Relaxed structures from a DFT study of the coincidence interface of Al-terminated θ-CuAl2(001) with Ta-terminated WC-type TaN(0001)

They can include metastable forms and reference structures, such as a clean host or a free molecule. Learned potentials proposed many of the starting structures, and made any amorphous part.

A periodic cell (Al62Cu31N45Ta60), relaxed in r2SCAN with the first 48 atoms held:
198
Lattice="6.0007 6.0007 0 -12.0015 6.0007 0 -0.7688 0.107 23.9694" pbc="T T T"
Cu -5.908 4.819 0.956
Cu -2.126 8.601 0.953
Cu -1.668 2.674 1.133
Cu 0.023 4.362 1.137
Cu -10.871 5.712 1.056
Cu -9.011 7.566 1.051
Al -3.803 3.688 1.346
Al -8.399 5.092 1.315
Al -3.823 6.529 1.302
Al -0.991 6.498 1.327
Al 1.754 6.925 1.312
Al -7.099 9.772 1.274
Al -6.534 7.145 1.412
Al -4.458 9.234 1.414
Al 0.654 2.042 1.518
Al 2.377 4.194 1.513
Al 4.494 6.312 1.508
Al -0.217 8.918 2.433
N -3.792 3.804 21.436
N -9.39 5.409 21.388
N -1.786 5.812 21.436
N -12.189 6.199 21.434
N -4.604 6.622 21.424
N -7.382 7.411 21.415
N -10.18 8.208 21.433
N -5.393 9.402 21.416
N -8.191 10.211 21.444
N -0.995 3.015 21.486
N -6.595 4.6 21.457
N 1.025 4.998 21.478
N 3.021 6.996 21.479
N 0.213 7.807 21.463
N -2.58 8.615 21.458
Ta -10.57 6.592 22.841
Ta -4.162 2.21 22.91
Ta -2.214 4.239 22.918
Ta -4.985 5.024 22.873
Ta -7.822 5.839 22.858
Ta -0.187 6.187 22.906
Ta -3.003 7.009 22.872
Ta -5.796 7.821 22.937
Ta -8.561 8.599 22.877
Ta -3.818 9.845 22.86
Ta -6.575 10.585 22.881
Ta -1.373 1.384 22.957
Ta 0.64 3.397 22.955
Ta 2.63 5.394 23.006
Ta -0.972 8.996 22.996
Cu -2.846 2.045 3.045
Cu -8.223 8.451 3.023
Cu -5.741 10.898 3.031
Cu -5.334 5.352 3.149
Cu 0.596 5.543 3.084
Cu -2.607 8.114 3.197
Al -1.391 4.058 3.562
Al -9.664 6.352 3.639
Al -0.554 1.214 4.049
Al 1.441 3.247 4.063
Al -7.699 10.4 4.3
Al -4.559 3.242 4.439
Al -7.699 4.388 4.38
Al -3.295 6.054 4.436
Al 2.477 6.218 4.445
Al -6.467 7.265 4.36
Al -4.537 9.188 4.405
Al -0.527 7.299 4.505
Cu -8.626 8.125 5.335
Cu -2.458 2.307 5.396
Cu -5.464 11.322 5.373
Cu 0.418 5.207 5.47
Cu -5.499 5.291 5.525
Cu -2.572 8.209 5.616
Al -6.589 9.283 6.408
Al 2.46 4.191 6.501
Al 4.482 6.227 6.542
Al -3.412 4.29 6.627
Al -10.608 7.282 6.649
Al -6.53 3.211 6.699
Al -0.468 3.233 6.719
Al -7.605 6.117 6.658
Al 1.384 7.298 6.7
Al -3.471 10.271 6.735
Al -1.536 6.199 6.811
Al -4.647 7.392 6.842
Cu -2.507 2.195 7.766
Cu -8.512 8.182 7.755
Cu -5.526 11.218 7.848
Cu -5.489 5.221 7.887
Cu 0.57 5.25 7.915
Cu -2.5 8.184 8.113
Al 3.964 4.569 8.714
Cu -6.177 8.897 8.742
Al -4.68 3.022 8.87
Al 1.421 3.187 9.041
Al -2.91 5.291 9.094
Al -0.602 1.24 9.161
Al -7.273 3.94 9.338
Al -9.8 6.475 9.265
Al 2.221 6.516 9.344
Al -6.922 6.682 9.337
Al -0.625 6.988 9.382
Cu -4.431 7.236 9.428
Al -3.972 9.716 9.5
Cu -0.645 4.404 9.848
Cu -2.504 2.714 10.041
Cu -8.446 8.496 10.143
Cu -5.156 5.007 10.245
Cu -6.119 10.908 10.191
Al 3.851 4.292 11.823
Al 0.992 5.029 11.839
Al -1.708 5.808 11.85
Al -0.992 3.061 11.921
Al -3.777 3.779 11.914
Al -9.49 5.374 11.887
Al -4.556 6.657 11.899
Al 2.959 7.1 11.904
Al 0.177 7.814 11.915
Al -10.169 8.244 11.884
Al -2.576 8.585 11.873
Al -5.356 9.304 11.902
Al -0.198 0.398 11.981
Al -6.726 4.592 11.973
Al -7.384 7.339 11.973
Ta -1.395 1.413 14.204
Ta -4.203 2.203 14.19
Ta 0.629 3.402 14.18
Ta -2.185 4.211 14.182
Ta -4.987 5.001 14.202
Ta 2.626 5.405 14.154
Ta -7.795 5.796 14.184
Ta -0.173 6.192 14.196
Ta -10.565 6.605 14.182
Ta -2.972 6.994 14.176
Ta -5.782 7.799 14.172
Ta -8.574 8.609 14.201
Ta -0.988 8.993 14.207
Ta -3.78 9.793 14.196
Ta -6.57 10.604 14.188
N 1.019 5.005 15.649
N -12.191 6.216 15.65
N -8.188 10.22 15.649
N -0.991 3.017 15.659
N -3.797 3.81 15.657
N -6.594 4.607 15.66
N -9.397 5.41 15.655
N -1.787 5.815 15.658
N -4.589 6.609 15.652
N 3.004 7.011 15.657
N -7.39 7.409 15.651
N 0.204 7.809 15.666
N -10.187 8.219 15.654
N -2.592 8.603 15.658
N -5.391 9.411 15.651
Ta -1.387 1.409 17.102
Ta -4.187 2.204 17.103
Ta 0.615 3.408 17.099
Ta -2.186 4.206 17.098
Ta -4.986 5.003 17.095
Ta 2.615 5.409 17.097
Ta -7.787 5.805 17.09
Ta -0.184 6.204 17.102
Ta -10.589 6.61 17.089
Ta -2.985 7.003 17.094
Ta -5.786 7.805 17.088
Ta -8.585 8.61 17.09
Ta -0.986 9.003 17.103
Ta -3.787 9.804 17.09
Ta -6.587 10.61 17.088
N -6.589 4.604 18.549
N -9.39 5.409 18.534
N -12.194 6.213 18.544
N -4.589 6.608 18.544
N -7.388 7.41 18.538
N -10.191 8.215 18.544
N -2.585 8.606 18.549
N -5.39 9.408 18.538
N -8.192 10.215 18.546
N -0.988 3.009 18.56
N -3.788 3.805 18.554
N 1.015 5.008 18.561
N -1.786 5.807 18.554
N 3.013 7.008 18.562
N 0.213 7.807 18.56
Ta -1.386 1.407 20.023
Ta -4.186 2.202 20.015
Ta 0.614 3.407 20.021
Ta -2.184 4.204 20.01
Ta -4.987 5.003 19.998
Ta 2.615 5.406 20.024
Ta -7.784 5.803 19.983
Ta -0.182 6.205 20.014
Ta -10.589 6.609 19.98
Ta -2.984 7.006 19.997
Ta -5.786 7.806 19.991
Ta -8.586 8.609 19.991
Ta -0.984 9.004 20.021
Ta -3.783 9.804 19.984
Ta -6.588 10.607 19.992

A periodic cell (Al62Cu31N45Ta60), relaxed in r2SCAN with the first 48 atoms held:
198
Lattice="6.0007 6.0007 0 -12.0015 6.0007 0 -0.7688 0.107 23.9694" pbc="T T T"
Cu -5.908 4.819 0.956
Cu -2.126 8.601 0.953
Cu -1.668 2.674 1.133
Cu 0.023 4.362 1.137
Cu -10.871 5.712 1.056
Cu -9.011 7.566 1.051
Al -3.803 3.688 1.346
Al -8.399 5.092 1.315
Al -3.823 6.529 1.302
Al -0.991 6.498 1.327
Al 1.754 6.925 1.312
Al -7.099 9.772 1.274
Al -6.534 7.145 1.412
Al -4.458 9.234 1.414
Al 0.654 2.042 1.518
Al 2.377 4.194 1.513
Al 4.494 6.312 1.508
Al -0.217 8.918 2.433
N -3.792 3.804 21.436
N -9.39 5.409 21.388
N -1.786 5.812 21.436
N -12.189 6.199 21.434
N -4.604 6.622 21.424
N -7.382 7.411 21.415
N -10.18 8.208 21.433
N -5.393 9.402 21.416
N -8.191 10.211 21.444
N -0.995 3.015 21.486
N -6.595 4.6 21.457
N 1.025 4.998 21.478
N 3.021 6.996 21.479
N 0.213 7.807 21.463
N -2.58 8.615 21.458
Ta -10.57 6.592 22.841
Ta -4.162 2.21 22.91
Ta -2.214 4.239 22.918
Ta -4.985 5.024 22.873
Ta -7.822 5.839 22.858
Ta -0.187 6.187 22.906
Ta -3.003 7.009 22.872
Ta -5.796 7.821 22.937
Ta -8.561 8.599 22.877
Ta -3.818 9.845 22.86
Ta -6.575 10.585 22.881
Ta -1.373 1.384 22.957
Ta 0.64 3.397 22.955
Ta 2.63 5.394 23.006
Ta -0.972 8.996 22.996
Cu -2.836 2.03 3.038
Cu -8.228 8.463 3.018
Cu -5.753 10.906 3.035
Cu -5.32 5.365 3.128
Cu 0.586 5.547 3.092
Cu -2.592 8.104 3.195
Al -1.383 4.044 3.552
Al -9.668 6.357 3.634
Al -0.555 1.224 4.053
Al 1.435 3.253 4.068
Al 4.269 4.427 4.293
Al -6.472 7.273 4.329
Al -4.552 3.245 4.395
Al -7.714 4.391 4.36
Al -3.281 6.043 4.418
Al -4.496 9.241 4.392
Al 2.447 6.241 4.464
Al -0.503 7.324 4.537
Cu -8.619 8.137 5.329
Cu -2.464 2.324 5.389
Cu -5.491 11.332 5.383
Cu 0.397 5.224 5.488
Cu -5.554 5.281 5.485
Cu -2.551 8.237 5.599
Al -6.564 9.264 6.339
Al 2.453 4.2 6.494
Al -3.513 4.271 6.581
Al 4.444 6.268 6.551
Al -10.585 7.272 6.636
Al -4.635 7.358 6.635
Al -6.523 3.247 6.692
Al -0.45 3.221 6.694
Al -7.647 6.123 6.653
Al 1.401 7.325 6.72
Al -1.607 6.161 6.814
Al -3.523 10.249 6.869
Cu -8.467 8.215 7.749
Cu -2.485 2.28 7.787
Cu -5.63 11.219 7.835
Cu 0.554 5.243 7.932
Cu -5.526 5.288 7.869
Cu -2.522 8.214 8.054
Cu -4.771 3.003 8.639
Al 3.811 4.701 8.776
Al -6.086 8.93 8.859
Al 1.451 3.107 8.968
Al -2.906 4.84 9.061
Al -0.619 1.28 9.191
Al -9.843 6.383 9.243
Al -7.158 3.724 9.409
Al -7.02 6.541 9.384
Al 2.002 6.649 9.404
Al -0.814 6.83 9.414
Al -4.248 7.196 9.41
Cu -0.626 4.163 9.783
Cu -3.77 9.82 9.763
Cu -2.61 2.595 10.09
Cu -8.428 8.486 10.124
Cu -5.108 4.997 10.213
Cu -6.152 10.952 10.179
Al 0.968 5.013 11.828
Al -8.132 10.269 11.839
Al -1.036 3.036 11.933
Al -3.785 3.773 11.942
Al -9.453 5.381 11.882
Al -1.736 5.779 11.86
Al 2.944 7.048 11.931
Al 0.171 7.776 11.871
Al -10.159 8.241 11.882
Al -2.591 8.587 11.858
Al -5.322 9.335 11.89
Al -0.194 0.394 12.001
Al -6.687 4.606 11.972
Al -4.588 6.611 11.972
Al -7.367 7.368 11.979
Ta -1.392 1.409 14.212
Ta -4.205 2.199 14.195
Ta 0.63 3.396 14.178
Ta -2.182 4.209 14.192
Ta -4.987 4.996 14.221
Ta 2.627 5.4 14.155
Ta -7.787 5.795 14.181
Ta -0.174 6.192 14.189
Ta -10.558 6.603 14.182
Ta -2.971 6.995 14.184
Ta -5.778 7.801 14.182
Ta -8.569 8.608 14.206
Ta -0.987 8.989 14.194
Ta -3.774 9.794 14.202
Ta -6.565 10.604 14.193
N 1.019 5.003 15.647
N -0.989 3.015 15.662
N -3.794 3.807 15.664
N -6.595 4.605 15.664
N -9.392 5.411 15.657
N -1.785 5.814 15.661
N -12.186 6.215 15.652
N -4.586 6.611 15.661
N 3.004 7.008 15.659
N -7.386 7.409 15.655
N 0.204 7.807 15.666
N -10.186 8.218 15.655
N -2.587 8.602 15.66
N -5.388 9.412 15.654
N -8.186 10.219 15.652
Ta -1.386 1.407 17.105
Ta -4.186 2.202 17.105
Ta 0.616 3.407 17.099
Ta -2.184 4.204 17.102
Ta -4.985 5.002 17.101
Ta 2.616 5.407 17.098
Ta -7.785 5.805 17.092
Ta -0.182 6.203 17.102
Ta -10.586 6.609 17.09
Ta -2.983 7.003 17.098
Ta -5.783 7.805 17.092
Ta -8.583 8.609 17.092
Ta -0.984 9.002 17.103
Ta -3.785 9.805 17.091
Ta -6.585 10.61 17.091
N -9.388 5.408 18.535
N -12.193 6.212 18.545
N -4.588 6.608 18.547
N -7.387 7.409 18.539
N -10.19 8.215 18.545
N -5.388 9.409 18.539
N -8.191 10.214 18.548
N -0.987 3.008 18.562
N -3.787 3.804 18.557
N -6.588 4.603 18.551
N 1.016 5.007 18.562
N -1.784 5.806 18.555
N 3.014 7.006 18.563
N 0.213 7.806 18.561
N -2.583 8.606 18.55
Ta -1.386 1.407 20.024
Ta -4.185 2.201 20.016
Ta 0.614 3.406 20.022
Ta -2.184 4.204 20.011
Ta -4.986 5.003 20
Ta 2.616 5.406 20.025
Ta -7.784 5.803 19.984
Ta -0.181 6.205 20.015
Ta -10.588 6.608 19.981
Ta -2.983 7.006 19.999
Ta -5.785 7.806 19.992
Ta -8.585 8.608 19.992
Ta -0.983 9.004 20.021
Ta -3.782 9.804 19.984
Ta -6.587 10.607 19.993

A periodic cell (Al62Cu31N45Ta60), relaxed in r2SCAN with the first 48 atoms held:
198
Lattice="6.0007 6.0007 0 -12.0015 6.0007 0 -0.7688 0.107 23.9694" pbc="T T T"
Cu -5.908 4.819 0.956
Cu -2.126 8.601 0.953
Cu -1.668 2.674 1.133
Cu 0.023 4.362 1.137
Cu -10.871 5.712 1.056
Cu -9.011 7.566 1.051
Al -3.803 3.688 1.346
Al -8.399 5.092 1.315
Al -3.823 6.529 1.302
Al -0.991 6.498 1.327
Al 1.754 6.925 1.312
Al -7.099 9.772 1.274
Al -6.534 7.145 1.412
Al -4.458 9.234 1.414
Al 0.654 2.042 1.518
Al 2.377 4.194 1.513
Al 4.494 6.312 1.508
Al -0.217 8.918 2.433
N -3.792 3.804 21.436
N -9.39 5.409 21.388
N -1.786 5.812 21.436
N -12.189 6.199 21.434
N -4.604 6.622 21.424
N -7.382 7.411 21.415
N -10.18 8.208 21.433
N -5.393 9.402 21.416
N -8.191 10.211 21.444
N -0.995 3.015 21.486
N -6.595 4.6 21.457
N 1.025 4.998 21.478
N 3.021 6.996 21.479
N 0.213 7.807 21.463
N -2.58 8.615 21.458
Ta -10.57 6.592 22.841
Ta -4.162 2.21 22.91
Ta -2.214 4.239 22.918
Ta -4.985 5.024 22.873
Ta -7.822 5.839 22.858
Ta -0.187 6.187 22.906
Ta -3.003 7.009 22.872
Ta -5.796 7.821 22.937
Ta -8.561 8.599 22.877
Ta -3.818 9.845 22.86
Ta -6.575 10.585 22.881
Ta -1.373 1.384 22.957
Ta 0.64 3.397 22.955
Ta 2.63 5.394 23.006
Ta -0.972 8.996 22.996
Cu -2.841 2.041 3.048
Cu -8.218 8.441 3.025
Cu -5.743 10.89 3.036
Cu 0.591 5.537 3.08
Cu -5.356 5.343 3.161
Cu -2.608 8.107 3.194
Al -1.395 4.054 3.58
Al -9.678 6.345 3.629
Al 1.43 3.235 4.048
Al -0.557 1.199 4.054
Al -7.715 10.398 4.293
Al -4.56 3.237 4.438
Al -7.711 4.405 4.402
Al -3.313 6.052 4.434
Al 2.459 6.22 4.447
Al -6.494 7.232 4.378
Al -4.534 9.181 4.404
Al -0.527 7.295 4.5
Cu -8.649 8.095 5.33
Cu -2.465 2.294 5.404
Cu -5.48 11.292 5.391
Cu 0.394 5.198 5.466
Cu -5.523 5.273 5.543
Cu -2.562 8.218 5.61
Al -6.59 9.238 6.375
Al 2.431 4.18 6.458
Al 4.473 6.2 6.538
Al -3.421 4.279 6.629
Al -6.53 3.218 6.706
Al -0.488 3.219 6.723
Al -10.64 7.254 6.655
Al 1.358 7.285 6.703
Al -7.585 6.128 6.816
Al -1.542 6.196 6.813
Al -4.609 7.357 6.78
Al -3.469 10.267 6.771
Cu -8.558 8.236 7.734
Cu -2.529 2.158 7.773
Cu 0.576 5.222 7.922
Cu -5.471 5.261 7.921
Cu -5.557 11.131 7.877
Cu -2.508 8.187 8.111
Al 3.812 4.612 8.711
Al -4.696 3.025 8.857
Al -6.316 8.644 8.896
Al 1.333 3.085 9.025
Al -2.905 5.258 9.089
Al -9.638 6.359 9.125
Al -0.642 1.136 9.178
Al -7.285 3.988 9.297
Al 2.134 6.549 9.398
Al -0.657 6.994 9.385
Cu -4.454 7.186 9.392
Cu -7.117 6.449 9.541
Al -3.969 9.67 9.56
Cu -0.649 4.425 9.865
Cu -2.503 2.708 10.039
Cu -8.519 8.502 10.133
Cu -6.241 10.793 10.181
Cu -5.119 4.981 10.263
Al 0.988 5.038 11.847
Al -8.17 10.263 11.846
Al 1.806 2.239 11.884
Al -0.983 3.052 11.917
Al -3.762 3.775 11.919
Al -9.45 5.399 11.873
Al -1.704 5.814 11.854
Al -4.545 6.677 11.884
Al 2.969 7.095 11.915
Al -7.342 7.35 11.924
Al 0.194 7.816 11.908
Al -2.553 8.591 11.876
Al -5.346 9.346 11.947
Al -0.202 0.354 11.959
Al -6.714 4.602 11.961
Ta -1.39 1.412 14.201
Ta -4.198 2.206 14.193
Ta 0.63 3.403 14.181
Ta -2.181 4.215 14.182
Ta -4.983 5.006 14.196
Ta 2.627 5.405 14.157
Ta -7.788 5.801 14.179
Ta -0.171 6.198 14.197
Ta -10.566 6.602 14.174
Ta -2.968 7.001 14.174
Ta -5.779 7.799 14.171
Ta -8.571 8.603 14.193
Ta -0.981 8.998 14.205
Ta -3.773 9.8 14.198
Ta -6.57 10.606 14.198
N -7.387 7.411 15.649
N -8.189 10.217 15.648
N -0.989 3.017 15.658
N -3.795 3.814 15.656
N -6.589 4.611 15.658
N 1.02 5.007 15.65
N -9.395 5.414 15.654
N -1.785 5.818 15.657
N -12.189 6.218 15.651
N -4.585 6.612 15.65
N 3.008 7.012 15.657
N 0.207 7.812 15.666
N -10.186 8.217 15.65
N -2.588 8.605 15.658
N -5.387 9.413 15.65
Ta -1.385 1.41 17.101
Ta -4.185 2.206 17.103
Ta 0.616 3.409 17.098
Ta -2.184 4.208 17.097
Ta -4.983 5.005 17.094
Ta 2.616 5.409 17.097
Ta -7.784 5.807 17.088
Ta -0.182 6.206 17.102
Ta -10.587 6.611 17.088
Ta -2.983 7.005 17.093
Ta -5.783 7.807 17.087
Ta -8.584 8.61 17.088
Ta -0.983 9.005 17.102
Ta -3.784 9.806 17.089
Ta -6.586 10.611 17.089
N -6.587 4.605 18.548
N -9.388 5.41 18.533
N -12.193 6.213 18.543
N -4.587 6.61 18.543
N -7.386 7.41 18.536
N -10.19 8.216 18.543
N -2.583 8.608 18.549
N -5.388 9.409 18.537
N -8.191 10.215 18.546
N -0.987 3.01 18.56
N -3.786 3.807 18.553
N 1.016 5.009 18.561
N -1.784 5.808 18.553
N 3.014 7.008 18.562
N 0.214 7.808 18.56
Ta -1.386 1.408 20.022
Ta -4.185 2.202 20.015
Ta 0.614 3.407 20.021
Ta -2.184 4.205 20.01
Ta -4.986 5.004 19.997
Ta 2.616 5.407 20.024
Ta -7.783 5.803 19.982
Ta -0.181 6.206 20.014
Ta -10.588 6.609 19.98
Ta -2.983 7.007 19.997
Ta -5.785 7.806 19.99
Ta -8.585 8.609 19.99
Ta -0.983 9.005 20.02
Ta -3.782 9.805 19.983
Ta -6.587 10.607 19.991

A periodic cell (Al62Cu31N45Ta60), relaxed in r2SCAN with the first 48 atoms held:
198
Lattice="6.0007 6.0007 0 -12.0015 6.0007 0 -0.9272 -0.064 23.9931" pbc="T T T"
Cu -5.914 4.812 0.956
Cu -2.132 8.594 0.954
Cu -1.676 2.666 1.134
Cu 0.016 4.354 1.138
Cu -10.878 5.705 1.057
Cu -9.018 7.558 1.052
Al -3.812 3.678 1.347
Al -8.408 5.082 1.316
Al -3.831 6.52 1.304
Al -1 6.489 1.328
Al 1.745 6.916 1.313
Al -7.107 9.763 1.276
Al -6.543 7.135 1.413
Al -4.467 9.224 1.415
Al 0.644 2.031 1.519
Al 2.367 4.183 1.515
Al 4.484 6.301 1.51
Al -0.233 8.9 2.435
N -9.531 5.256 21.409
N -4.745 6.469 21.445
N -7.523 7.259 21.436
N -5.535 9.249 21.437
N -1.137 2.862 21.508
N -3.934 3.651 21.458
N -6.737 4.447 21.478
N 0.883 4.844 21.499
N -1.928 5.659 21.457
N -12.331 6.046 21.455
N 2.879 6.842 21.5
N 0.071 7.654 21.484
N -10.321 8.055 21.454
N -2.721 8.462 21.479
N -8.333 10.058 21.465
Ta -4.314 2.047 22.932
Ta -2.366 4.076 22.941
Ta -5.137 4.861 22.895
Ta -7.973 5.676 22.88
Ta -0.339 6.023 22.928
Ta -10.721 6.429 22.863
Ta -3.154 6.846 22.895
Ta -8.712 8.436 22.9
Ta -3.969 9.682 22.883
Ta -6.727 10.421 22.904
Ta -1.525 1.22 22.979
Ta 0.488 3.234 22.977
Ta 2.478 5.23 23.028
Ta -5.948 7.657 22.959
Ta -1.124 8.832 23.019
Cu -2.856 2.029 3.048
Cu -8.226 8.465 3.033
Cu -5.779 10.897 3.019
Cu -5.338 5.351 3.145
Cu 0.608 5.524 3.102
Cu -2.597 8.106 3.189
Al -1.351 4.009 3.539
Al -9.684 6.373 3.613
Al -0.572 1.22 4.068
Al 1.457 3.251 4.134
Al -4.577 3.227 4.43
Al -7.71 4.425 4.359
Al -3.275 6.065 4.41
Al -6.443 7.294 4.358
Al -4.497 9.246 4.37
Al -7.699 10.4 4.356
Al 2.477 6.218 4.485
Al -0.514 7.29 4.509
Cu -5.483 11.335 5.34
Cu -2.465 2.333 5.401
Cu -8.578 8.156 5.355
Cu 0.409 5.216 5.507
Cu -5.54 5.288 5.52
Cu -2.53 8.262 5.593
Al -3.422 4.345 6.54
Al -6.556 9.281 6.47
Al 2.497 4.281 6.643
Al 4.438 6.3 6.622
Al -10.599 7.322 6.551
Al -6.484 3.233 6.682
Al -0.449 3.238 6.731
Al -7.626 6.124 6.71
Al 1.403 7.295 6.724
Al -4.602 7.386 6.658
Al -1.571 6.238 6.84
Al -3.551 10.25 6.816
Cu -5.58 11.357 7.748
Cu -2.535 2.365 7.795
Cu -8.538 8.216 7.751
Cu -5.367 5.281 7.886
Cu 0.506 5.265 7.992
Cu -2.473 8.301 8.071
Cu -5.295 8.996 8.522
Al -7.635 10.261 8.942
Al 1.484 3.171 8.989
Al -9.526 6.222 9.043
Al -5.02 2.72 9.079
Al -7.378 4.337 9.071
Al -2.998 4.672 9.127
Al 2.532 6.235 9.071
Al -0.583 1.228 9.179
Al -6.717 7.071 9.24
Al -0.982 6.676 9.493
Al -3.984 7.165 9.582
Cu -0.714 3.925 9.719
Cu -3.508 9.705 10.012
Cu -2.696 2.357 10.099
Cu -5.548 11.05 10.083
Cu -5.256 5.017 10.236
Cu -8.628 8.292 10.19
Al -1.18 2.861 11.944
Al -3.934 3.616 11.906
Al -6.886 4.413 11.918
Al 0.783 4.817 11.859
Al -9.599 5.3 11.925
Al -1.918 5.634 11.9
Al 2.785 6.857 11.911
Al 0.001 7.643 11.908
Al -10.345 8.056 11.908
Al -5.483 9.268 11.877
Al -8.319 10.061 11.871
Al -0.372 0.137 12.002
Al -4.75 6.51 12.029
Al -7.483 7.194 11.959
Al -2.727 8.381 11.954
Ta -1.543 1.248 14.218
Ta -4.35 2.045 14.2
Ta 0.475 3.238 14.195
Ta -2.333 4.053 14.201
Ta -5.134 4.84 14.228
Ta 2.469 5.24 14.18
Ta -7.929 5.644 14.191
Ta -0.327 6.036 14.218
Ta -10.719 6.445 14.211
Ta -3.123 6.838 14.229
Ta -5.932 7.661 14.201
Ta -8.726 8.45 14.229
Ta -1.13 8.838 14.211
Ta -3.923 9.644 14.232
Ta -6.727 10.445 14.205
N -1.141 2.856 15.676
N -3.942 3.652 15.676
N -6.742 4.452 15.678
N 0.869 4.848 15.668
N -9.536 5.257 15.675
N -1.931 5.655 15.685
N -12.341 6.058 15.673
N -4.74 6.456 15.681
N 2.855 6.851 15.673
N -7.534 7.256 15.673
N 0.058 7.651 15.683
N -10.338 8.062 15.677
N -2.732 8.452 15.684
N -5.539 9.262 15.678
N -8.343 10.062 15.672
Ta -1.535 1.252 17.121
Ta -4.333 2.047 17.121
Ta 0.467 3.252 17.119
Ta -2.332 4.048 17.12
Ta -5.132 4.848 17.118
Ta 2.467 5.252 17.119
Ta -7.931 5.651 17.11
Ta -0.33 6.048 17.124
Ta -10.735 6.455 17.111
Ta -3.13 6.848 17.122
Ta -5.931 7.651 17.113
Ta -8.733 8.454 17.113
Ta -1.13 8.848 17.123
Ta -3.931 9.651 17.113
Ta -6.735 10.456 17.111
N -1.134 2.853 18.582
N -3.933 3.649 18.575
N -6.733 4.449 18.57
N 0.869 4.852 18.583
N -9.534 5.254 18.556
N -1.93 5.651 18.577
N -12.34 6.058 18.566
N -4.734 6.453 18.568
N 2.867 6.852 18.583
N -7.533 7.255 18.56
N 0.068 7.651 18.581
N -10.338 8.06 18.566
N -2.728 8.453 18.572
N -5.535 9.255 18.561
N -8.338 10.059 18.569
Ta -1.531 1.252 20.044
Ta -4.33 2.047 20.037
Ta 0.469 3.252 20.043
Ta -2.329 4.049 20.032
Ta -5.13 4.848 20.02
Ta 2.471 5.251 20.046
Ta -7.928 5.649 20.005
Ta -0.325 6.05 20.037
Ta -10.733 6.454 20.002
Ta -3.127 6.852 20.021
Ta -5.93 7.652 20.013
Ta -8.73 8.454 20.013
Ta -1.127 8.85 20.042
Ta -3.927 9.65 20.006
Ta -6.732 10.453 20.014
